Relaxed structures: Cr2ZrS4

Films of Cr2ZrS4 with (001) faces were cut to different thicknesses. Each has the bulk's composition, and bare surfaces. Indices refer to the conventional cell of the ordered crystal (C2/m). The in-plane lattice was held at the bulk's, and all atoms relaxed.

Cr2ZrS4 (C2/m), spin-polarized, relaxed in PBEsol:
{"group": "C2/m", "cell": {"a": 13.09, "b": 3.427, "c": 6.024, "beta": 116.42}, "sites": [["Cr", "4i", 0.2465, 0.5, 0.7544], ["S", "4i", 0.1371, 0.5, 0.3113], ["S", "4i", 0.1379, 0, 0.807], ["Zr", "2a", 0, 0, 0]]}

The (001) surface of Cr2ZrS4 (C2/m), 5.4 Å film, spin-polarized, relaxed in PBEsol:
7
Lattice="3.4273 0 0 -1.7136 6.5458 0 0 0 16.3548" pbc="T T F"
S 1.714 3.837 6.644
S 0 0.378 6.876
Cr 0 5.441 7.264
Zr 0 2.683 8.177
Cr 1.714 6.471 9.091
S 0 4.988 9.479
S 1.714 1.529 9.71

The (001) surface of Cr2ZrS4 (C2/m), 10.8 Å film, spin-polarized, relaxed in PBEsol:
14
Lattice="3.4273 0 0 -1.7136 6.5458 0 0 0 21.7483" pbc="T T F"
S 1.714 3.621 6.527
Cr 0 5.227 7.029
S 0 0.253 7.098
Zr 0 2.589 8.137
S 0 4.885 9.329
Cr 1.714 6.464 9.517
S 1.714 1.638 9.816
S 1.714 6.412 11.933
Cr 1.714 1.585 12.232
S 0 3.165 12.42
Zr 0 5.461 13.612
S 1.714 1.251 14.65
Cr 0 2.822 14.719
S 1.714 4.428 15.221

The (001) surface of Cr2ZrS4 (C2/m), 16.2 Å film, spin-polarized, relaxed in PBEsol:
21
Lattice="3.4273 0 0 -1.7136 6.5458 0 0 0 27.1419" pbc="T T F"
S 1.714 3.638 6.546
Cr 0 5.245 7.035
S 0 0.278 7.091
Zr 0 2.6 8.156
S 0 4.914 9.316
Cr 1.714 6.483 9.519
S 1.714 1.655 9.845
S 1.714 6.33 11.906
Cr 1.714 1.483 12.249
S 0 3.043 12.524
Zr 0 5.366 13.571
S 1.714 1.145 14.618
Cr 0 2.704 14.893
S 1.714 4.402 15.236
S 0 2.532 17.297
Cr 1.714 4.249 17.623
S 0 5.819 17.826
Zr 1.714 1.588 18.986
S 1.714 3.909 20.051
Cr 0 5.487 20.107
S 0 0.549 20.596
